Relaxed crystal structures

ZrMo2O8 (Pmn21), relaxed in r2SCAN:
{"group": "Pmn2_1", "cell": {"a": 5.908, "b": 7.342, "c": 9.194}, "sites": [["Zr", "2a", 0, 0.2389, 0], ["Mo", "2a", 0, 0.078, 0.4012], ["Mo", "2a", 0, 0.5459, 0.676], ["O", "2a", 0, 0.1268, 0.2119], ["O", "2a", 0, 0.2756, 0.4991], ["O", "2a", 0, 0.3494, 0.7951], ["O", "2a", 0, 0.7238, 0.7929], ["O", "4b", 0.2433, 0.9453, 0.447], ["O", "4b", 0.2455, 0.4196, 0.0725]]}

ZrMo2O8 (C2/c), relaxed in r2SCAN:
{"group": "C2/c", "cell": {"a": 11.729, "b": 7.845, "c": 7.502, "beta": 123.62}, "sites": [["Zr", "4e", 0, 0.9843, 0.25], ["Mo", "8f", 0.2695, 0.185, 0.3074], ["O", "8f", 0.098, 0.1123, 0.0844], ["O", "8f", 0.1522, 0.1682, 0.4409], ["O", "8f", 0.3566, 0.2969, 0.2115], ["O", "8f", 0.3561, -0.0009, 0.3914]]}

ZrMo2O8 (C2/c), relaxed in r2SCAN:
{"group": "C2/c", "cell": {"a": 11.481, "b": 7.918, "c": 7.48, "beta": 122.26}, "sites": [["Zr", "4e", 0, 0.0197, 0.25], ["Mo", "8f", 0.2171, 0.2783, 0.7584], ["O", "8f", 0.0938, 0.1136, 0.5804], ["O", "8f", 0.1324, 0.4621, 0.6657], ["O", "8f", 0.1466, 0.2035, 0.2872], ["O", "8f", 0.1537, 0.1645, 0.9384]]}

ZrWTeO8 (C2), relaxed in r2SCAN:
{"group": "C2", "cell": {"a": 9.725, "b": 11.903, "c": 5.015, "beta": 92.46}, "sites": [["Zr", "2a", 0, 0.33, 0], ["Zr", "2b", 0, 0.6973, 0.5], ["Te", "4c", 0.2522, 0.0998, -0.0097], ["W", "4c", 0.2403, 0.9387, 0.4828], ["O", "4c", 0.361, 0.0886, 0.6791], ["O", "4c", 0.3566, 0.9636, 0.1663], ["O", "4c", 0.3776, 0.195, 0.1623], ["O", "4c", 0.3795, 0.8622, 0.6518], ["O", "4c", 0.1511, 0.0664, 0.2935], ["O", "4c", 0.1492, 0.9848, 0.7836], ["O", "4c", 0.1334, 0.2154, 0.8746], ["O", "4c", 0.1254, 0.8325, 0.3745]]}

ZrWTeO8 (P1), relaxed in r2SCAN:
{"group": "P1", "cell": {"a": 10.016, "b": 4.929, "c": 5.445, "alpha": 90.06, "beta": 95.56, "gamma": 90.12}, "sites": [["Zr", "1a", 0.365, 0.5, 0.66], ["Zr", "1a", 0.652, 0.0299, 0.8778], ["W", "1a", 1.0149, -0.0205, 0.0186], ["W", "1a", 0.6551, 0.5177, 0.3843], ["Te", "1a", 0.0111, 0.484, 0.517], ["Te", "1a", 0.3786, 0.0072, 0.1607], ["O", "1a", 0.0567, 0.2658, 0.2472], ["O", "1a", 0.0549, 0.1887, 0.7374], ["O", "1a", 0.9633, 0.6867, 0.7957], ["O", "1a", 0.9606, 0.7638, 0.2837], ["O", "1a", 0.2006, 0.865, 0.0709], ["O", "1a", 0.1823, 0.6302, 0.5613], ["O", "1a", 0.8405, 0.1168, 0.9761], ["O", "1a", 0.8207, 0.3588, 0.4636], ["O", "1a", 0.3326, 0.3144, 0.9691], ["O", "1a", 0.3329, 0.1562, 0.4511], ["O", "1a", 0.6814, 0.6633, 0.0945], ["O", "1a", 0.6905, 0.8136, 0.5721], ["O", "1a", 0.4491, 0.8452, 0.8761], ["O", "1a", 0.4526, 0.6893, 0.3459], ["O", "1a", 0.5672, 0.1842, 0.199], ["O", "1a", 0.5735, 0.3461, 0.6654]]}

ZrWTeO8 (P2), relaxed in r2SCAN:
{"group": "P2", "cell": {"a": 4.856, "b": 5.914, "c": 4.96, "beta": 91.54}, "sites": [["Zr", "1b", 0, 0.39, 0.5], ["Te", "1c", 0.5, 0.1927, 0], ["W", "1d", 0.5, 0.8564, 0.5], ["O", "2e", 0.7299, 0.1574, 0.6857], ["O", "2e", 0.6903, 0.9453, 0.1928], ["O", "2e", 0.7413, 0.396, 0.1659], ["O", "2e", 0.7533, 0.6677, 0.6294]]}

Zr3Te8O22 (P-1), relaxed in r2SCAN:
{"group": "P-1", "cell": {"a": 5.04, "b": 6.789, "c": 16.641, "alpha": 85, "beta": 91.42, "gamma": 71.01}, "sites": [["Zr", "1a", 0, 0, 0], ["Zr", "2i", 0.9489, 0.1638, 0.3661], ["Te", "2i", 0.6893, 0.6154, 0.0809], ["Te", "2i", 0.5788, 0.0746, 0.1804], ["Te", "2i", 0.2885, 0.5388, 0.2735], ["Te", "2i", 0.5774, 0.7705, 0.4754], ["O", "2i", 0.8403, 0.1066, 0.1082], ["O", "2i", 0.3022, 0.7426, 0.0655], ["O", "2i", 0.762, 0.8012, -0.0004], ["O", "2i", 0.7418, 0.7467, 0.1733], ["O", "2i", 0.7972, 0.0212, 0.2763], ["O", "2i", 0.1187, 0.3303, 0.2873], ["O", "2i", 0.5645, 0.4296, 0.3568], ["O", "2i", 0.4983, 0.4052, 0.1886], ["O", "2i", 0.0605, 0.2847, 0.463], ["O", "2i", 0.2734, 0.8936, 0.3886], ["O", "2i", 0.6465, 0.0515, 0.4461]]}

ZrWTeO8 (P2), relaxed in r2SCAN:
{"group": "P2", "cell": {"a": 4.602, "b": 6.117, "c": 4.914, "beta": 91.92}, "sites": [["W", "1b", 0, 0.4, 0.5], ["Te", "1c", 0.5, 0.1686, 0], ["Zr", "1d", 0.5, 0.8453, 0.5], ["O", "2e", 0.7458, 0.1588, 0.6827], ["O", "2e", 0.7143, 0.9434, 0.1784], ["O", "2e", 0.7469, 0.379, 0.1849], ["O", "2e", 0.7722, 0.6056, 0.6496]]}

ZrTe2O8 (P2), relaxed in r2SCAN:
{"group": "P2", "cell": {"a": 4.875, "b": 5.803, "c": 5.039, "beta": 93.9}, "sites": [["Zr", "1b", 0, 0.4, 0.5], ["Te", "1c", 0.5, 0.1531, 0], ["Te", "1d", 0.5, 0.8533, 0.5], ["O", "2e", 0.7221, 0.1169, 0.6855], ["O", "2e", 0.7006, 0.9023, 0.1927], ["O", "2e", 0.7468, 0.3598, 0.1624], ["O", "2e", 0.751, 0.6376, 0.6411]]}

ZrTe2O8 (P21), no spin, relaxed in r2SCAN:
{"group": "P2_1", "cell": {"a": 5.427, "b": 4.875, "c": 9.962, "beta": 94.63}, "sites": [["Zr", "2a", 0.1045, 0, 0.1526], ["Te", "2a", 0.2523, 0.0178, 0.506], ["Te", "2a", 0.3907, 0.9948, 0.8645], ["O", "2a", 0.0443, 0.3272, 0.447], ["O", "2a", 0.1089, 0.1562, 0.937], ["O", "2a", 0.2085, 0.682, 0.818], ["O", "2a", 0.209, 0.8701, 0.3323], ["O", "2a", 0.2985, 0.1619, 0.691], ["O", "2a", 0.3112, 0.3557, 0.1776], ["O", "2a", 0.4224, 0.8218, 0.0582], ["O", "2a", 0.4688, 0.7164, 0.5573]]}

ZrTe2O8 (C2/m), relaxed in r2SCAN:
{"group": "C2/m", "cell": {"a": 9.648, "b": 6.048, "c": 4.938, "beta": 94.09}, "sites": [["Zr", "2a", 0, 0, 0], ["Te", "4f", 0.25, 0.25, 0.5], ["O", "4i", 0.1575, 0, 0.6961], ["O", "4i", 0.156, 0.5, 0.6549], ["O", "8j", 0.1106, 0.2347, 0.2204]]}

ZrTe2O8 (C2/c), relaxed in r2SCAN:
{"group": "C2/c", "cell": {"a": 12.326, "b": 6.997, "c": 7.443, "beta": 120.71}, "sites": [["Zr", "4e", 0, 0.9714, 0.25], ["Te", "8f", 0.2445, 0.2292, 0.2744], ["O", "8f", 0.0861, 0.1183, 0.0799], ["O", "8f", 0.1459, 0.1943, 0.4319], ["O", "8f", 0.3601, 0.2823, 0.1921], ["O", "8f", 0.326, 0.9782, 0.3311]]}

ZrTe2O8 (C2/c), relaxed in r2SCAN:
{"group": "C2/c", "cell": {"a": 9.724, "b": 11.785, "c": 5.056, "beta": 94}, "sites": [["Zr", "4e", 0, 0.3014, 0.25], ["Te", "8f", 0.2521, 0.0741, 0.2379], ["O", "8f", 0.361, 0.061, 0.9234], ["O", "8f", 0.3809, 0.1691, 0.4099], ["O", "8f", 0.1494, 0.0437, 0.5417], ["O", "8f", 0.1317, 0.1874, 0.1161]]}

ZrTe2O8 (P2/c), relaxed in r2SCAN:
{"group": "P2/n", "cell": {"a": 9.674, "b": 5.818, "c": 5.053, "beta": 92.94}, "sites": [["Zr", "2f", 0.25, 0.404, 0.75], ["Te", "4g", 0.0046, 0.1471, 0.2593], ["O", "4g", 0.1049, 0.1109, 0.9344], ["O", "4g", 0.8922, 0.1045, 0.5607], ["O", "4g", 0.1314, 0.3524, 0.4123], ["O", "4g", 0.8822, 0.3657, 0.1152]]}
